Relaxed structures: P4/mmm TaRu(110) on Cmcm ZrSi(111)

2 cells of TaRu(110) on 1 of ZrSi(111), with [1-1-1] along [1-10]; the film is strained by −2.4% and −3.8% in the plane and +4.3% along its normal. The learned potential PET-MAD placed the film on the substrate, for up to three pairs of terminations. DFT then relaxed up to 6 Å on each side of the interface, with the rest of the substrate held and the rest of the film rigid, and the same atoms of each slab alone.

The strained slab of P4/mmm TaRu(110) alone (12 Ru and 12 Ta atoms), relaxed in r2SCAN+rVV10:
24
Lattice="5.3108 0 0 1.333 5.1428 0 0 0 25.6" pbc="T T F"
Ta 0.754 0.015 7.116
Ta 4.061 2.577 7.06
Ru 3.409 0.004 7.397
Ru 1.416 2.588 7.398
Ta 2.532 1.389 9.436
Ta 5.619 3.779 9.424
Ru 5.174 1.165 9.47
Ru 2.979 4.004 9.474
Ta 0.868 0.106 11.701
Ta 4.017 2.543 11.694
Ru 1.362 2.717 11.698
Ru 4.851 5.072 11.696
Ta 2.459 1.337 13.912
Ru 5.112 1.337 13.946
Ru 3.123 3.908 13.946
Ta 5.781 3.909 13.912
Ru 3.452 0.052 16.149
Ru 1.463 2.623 16.149
Ta 0.798 0.051 16.214
Ta 4.12 2.622 16.214
Ru 5.116 1.344 18.264
Ru 3.127 3.915 18.264
Ta 2.461 1.34 18.518
Ta 5.783 3.912 18.518
